Relaxed surfaces of NbGaSi (Cmcm)

Miller indices refer to the conventional cell with roughly a = 3.6 Å, b = 14.2 Å, c = 3.7 Å. A slab's termination, or an adsorbate's site, needn't be the most stable one. Unless it was free, the lattice is the bulk crystal's, which may come from another functional.

A (010) slab with O added as an adsorbate (16 Ga, 16 Nb, 1 O and 16 Si atoms), relaxed in r2SCAN with the first 24 atoms held:
49
Lattice="0 7.2707 0 -7.2105 -3.6353 0 0 0 27.2548" pbc="T T F"
Si -3.605 0.909 6.249
Si 0 0.909 6.249
Si -3.605 4.544 6.249
Si 0 4.544 6.249
Nb -5.408 -0.909 6.695
Nb -1.803 -0.909 6.695
Nb -5.408 2.726 6.695
Nb -1.803 2.726 6.695
Ga -5.408 -2.726 8.834
Ga -3.605 -0.909 8.834
Ga -5.408 0.909 8.834
Ga -1.803 0.909 8.834
Ga -3.605 2.726 8.834
Ga 0 2.726 8.834
Ga -1.803 4.544 8.834
Ga 0 6.362 8.834
Nb -3.605 0.909 11.018
Nb 0 0.909 11.018
Nb -3.605 4.544 11.018
Nb 0 4.544 11.018
Si -5.408 -0.909 11.564
Si -1.803 -0.909 11.564
Si -5.408 2.726 11.564
Si -1.803 2.726 11.564
Si -5.407 0.909 13.193
Si -1.803 0.909 13.193
Si -5.408 4.543 13.196
Si -1.803 4.543 13.196
Nb -3.605 -0.905 13.723
Nb -7.207 2.725 13.722
Nb -3.605 2.728 13.733
Nb -0.003 2.725 13.722
Ga -5.417 -0.898 15.897
Ga -1.794 -0.898 15.897
Ga -7.207 0.91 15.896
Ga -3.605 0.919 15.909
Ga -0.004 0.91 15.896
Ga -5.411 2.727 15.946
Ga -1.8 2.727 15.946
Ga -3.605 4.541 15.911
Nb -5.461 -2.711 18.033
Nb -1.749 4.56 18.033
Nb -5.383 0.88 18.063
Nb -1.828 0.88 18.063
Si -3.605 -0.989 18.232
Si -7.193 2.748 18.513
Si -0.017 2.748 18.513
Si -3.605 3.054 18.959
O -3.605 1.469 19.4

A (010) slab (16 Ga, 16 Nb and 16 Si atoms), relaxed in r2SCAN with the first 24 atoms held:
48
Lattice="0 7.2707 0 -7.2105 -3.6353 0 0 0 27.2548" pbc="T T F"
Si -3.605 0.909 6.249
Si 0 0.909 6.249
Si -3.605 4.544 6.249
Si 0 4.544 6.249
Nb -5.408 -0.909 6.695
Nb -1.803 -0.909 6.695
Nb -5.408 2.726 6.695
Nb -1.803 2.726 6.695
Ga -5.408 -2.726 8.834
Ga -3.605 -0.909 8.834
Ga -5.408 0.909 8.834
Ga -1.803 0.909 8.834
Ga -3.605 2.726 8.834
Ga 0 2.726 8.834
Ga -1.803 4.544 8.834
Ga 0 6.362 8.834
Nb -3.605 0.909 11.018
Nb 0 0.909 11.018
Nb -3.605 4.544 11.018
Nb 0 4.544 11.018
Si -5.408 -0.909 11.564
Si -1.803 -0.909 11.564
Si -5.408 2.726 11.564
Si -1.803 2.726 11.564
Si -5.408 -2.725 13.193
Si -5.408 0.91 13.193
Si -1.803 0.91 13.193
Si -1.803 4.545 13.193
Nb -3.605 -0.907 13.734
Nb -3.605 2.728 13.733
Nb 0 2.728 13.734
Nb 0 6.363 13.734
Ga -5.408 -0.907 15.919
Ga -1.802 -0.907 15.919
Ga -3.605 0.91 15.917
Ga 0 0.91 15.917
Ga -5.408 2.729 15.919
Ga -1.803 2.729 15.919
Ga -3.605 4.546 15.917
Ga 0 4.546 15.917
Nb -5.408 -2.724 18.054
Nb -5.408 0.911 18.055
Nb -1.803 0.911 18.055
Nb -1.803 4.547 18.054
Si -3.605 -0.906 18.502
Si -3.605 2.73 18.498
Si 0 2.729 18.499
Si 0 6.364 18.499

A (010) slab (16 Ga, 16 Nb and 16 Si atoms), relaxed in HSE06+D4 with the first 24 atoms held:
48
Lattice="0 7.2707 0 -7.2105 -3.6353 0 0 0 27.2548" pbc="T T F"
Si -3.605 0.909 6.249
Si 0 0.909 6.249
Si -3.605 4.544 6.249
Si 0 4.544 6.249
Nb -5.408 -0.909 6.695
Nb -1.803 -0.909 6.695
Nb -5.408 2.726 6.695
Nb -1.803 2.726 6.695
Ga -5.408 -2.726 8.834
Ga -3.605 -0.909 8.834
Ga -5.408 0.909 8.834
Ga -1.803 0.909 8.834
Ga -3.605 2.726 8.834
Ga 0 2.726 8.834
Ga -1.803 4.544 8.834
Ga 0 6.362 8.834
Nb -3.605 0.909 11.018
Nb 0 0.909 11.018
Nb -3.605 4.544 11.018
Nb 0 4.544 11.018
Si -5.408 -0.909 11.564
Si -1.803 -0.909 11.564
Si -5.408 2.726 11.564
Si -1.803 2.726 11.564
Si -5.408 -2.726 13.178
Si -5.408 0.909 13.178
Si -1.803 0.909 13.178
Si -1.803 4.544 13.178
Nb -3.605 -0.909 13.69
Nb -3.605 2.726 13.69
Nb 0 2.726 13.69
Nb 0 6.362 13.69
Ga -5.408 -0.909 15.823
Ga -1.803 -0.909 15.823
Ga -3.605 0.909 15.834
Ga 0 0.909 15.834
Ga -5.408 2.726 15.823
Ga -1.803 2.726 15.823
Ga -3.605 4.544 15.834
Ga 0 4.544 15.834
Nb -5.408 -2.726 17.957
Nb -5.408 0.909 17.957
Nb -1.803 0.909 17.957
Nb -1.803 4.544 17.957
Si -3.605 -0.909 18.311
Si -3.605 2.726 18.311
Si 0 2.726 18.311
Si 0 6.362 18.311

A (010) slab with O added as an adsorbate (16 Ga, 16 Nb, 1 O and 16 Si atoms), relaxed in HSE06+D4 with the first 24 atoms held:
49
Lattice="0 7.2707 0 -7.2105 -3.6353 0 0 0 27.2548" pbc="T T F"
Si -3.605 0.909 6.249
Si 0 0.909 6.249
Si -3.605 4.544 6.249
Si 0 4.544 6.249
Nb -5.408 -0.909 6.695
Nb -1.803 -0.909 6.695
Nb -5.408 2.726 6.695
Nb -1.803 2.726 6.695
Ga -5.408 -2.726 8.834
Ga -3.605 -0.909 8.834
Ga -5.408 0.909 8.834
Ga -1.803 0.909 8.834
Ga -3.605 2.726 8.834
Ga 0 2.726 8.834
Ga -1.803 4.544 8.834
Ga 0 6.362 8.834
Nb -3.605 0.909 11.018
Nb 0 0.909 11.018
Nb -3.605 4.544 11.018
Nb 0 4.544 11.018
Si -5.408 -0.909 11.564
Si -1.803 -0.909 11.564
Si -5.408 2.726 11.564
Si -1.803 2.726 11.564
Si -5.407 -2.726 13.18
Si -5.407 0.91 13.176
Si -1.804 0.91 13.176
Si -1.804 4.544 13.18
Nb -3.605 -0.906 13.679
Nb -7.21 2.727 13.677
Nb -3.605 2.731 13.689
Nb -0.001 2.727 13.677
Ga -5.414 -0.898 15.809
Ga -1.796 -0.898 15.809
Ga -3.605 0.922 15.819
Ga 0.001 0.911 15.804
Ga -3.605 4.539 15.823
Ga -0.001 4.546 15.804
Ga -5.414 2.726 15.852
Ga -1.797 2.726 15.852
Nb -5.456 -2.709 17.934
Nb -1.755 4.561 17.934
Nb -5.383 0.884 17.956
Nb -1.827 0.884 17.956
Si -3.605 -0.974 18.105
Si -7.193 2.758 18.351
Si -0.017 2.758 18.351
Si -3.605 3.004 18.744
O -3.605 1.452 19.282
